Relaxed point defects in VCuK2Te4 (Fddd)

Each is one defect in a periodic cell, named by the atoms that it adds and removes. Nearby atoms may have rearranged, and its site needn't be the most stable one. Unless it was free, the lattice is the bulk crystal's, which may come from another functional.

One Cu vacancy (Cu7K16Te32V8), relaxed in r2SCAN+rVV10:
63
Lattice="11.7375 0 0 0 13.9912 0 0 -20.9868 12.6696" pbc="T T T"
K 2.214 -1.688 1.483
K 8.038 -1.721 1.494
K 5.122 5.186 1.483
K 11.035 5.219 1.494
Te 11.002 0.282 1.672
Te 8.072 3.216 1.672
Te 2.245 7.297 1.686
Te 8.11 7.301 1.685
Te 5.091 10.192 1.686
Te 10.964 10.188 1.685
Te 5.162 0.381 1.765
Te 2.174 3.117 1.765
Cu 0.736 -5.247 3.167
V 3.668 -5.247 3.167
Cu 6.6 -5.247 3.167
V 9.537 -5.247 3.167
V 0.678 1.749 3.167
V 6.658 1.749 3.167
Cu 9.537 1.749 3.167
Te 5.091 -6.694 4.648
Te 10.964 -6.69 4.65
Te 2.245 -3.8 4.648
Te 8.11 -3.803 4.65
Te 2.174 0.381 4.57
Te 5.162 3.117 4.57
Te 8.072 0.282 4.663
Te 11.002 3.216 4.663
K 11.035 -1.721 4.841
K 8.038 5.219 4.841
K 5.122 -1.688 4.852
K 2.214 5.186 4.852
K 3.668 -12.242 7.738
K 9.537 -12.242 7.756
K 6.603 -5.251 7.804
K 0.733 -5.242 7.804
Te 0.681 -10.187 8.019
Te 6.541 -10.169 7.997
Te 3.694 -7.291 8.03
Te 9.565 -7.301 8.022
Te 3.642 -3.203 8.03
Te 9.509 -3.192 8.022
Te 0.794 -0.324 7.997
Te 6.655 -0.306 8.019
V 2.214 -15.74 9.502
Cu 5.147 -15.74 9.502
V 8.081 -15.74 9.502
Cu 11.022 -15.74 9.502
Cu 2.189 -8.744 9.502
V 5.122 -8.744 9.502
Cu 8.052 -8.744 9.502
V 10.992 -8.744 9.502
Te 0.794 -17.165 11.007
Te 6.655 -17.183 10.985
Te 3.642 -14.286 10.975
Te 9.509 -14.297 10.983
Te 3.694 -10.198 10.975
Te 9.565 -10.188 10.983
Te 0.681 -7.302 10.985
Te 6.541 -7.32 11.007
K 0.733 -12.247 11.2
K 6.603 -12.238 11.2
K 9.537 -5.247 11.248
K 3.668 -5.247 11.266
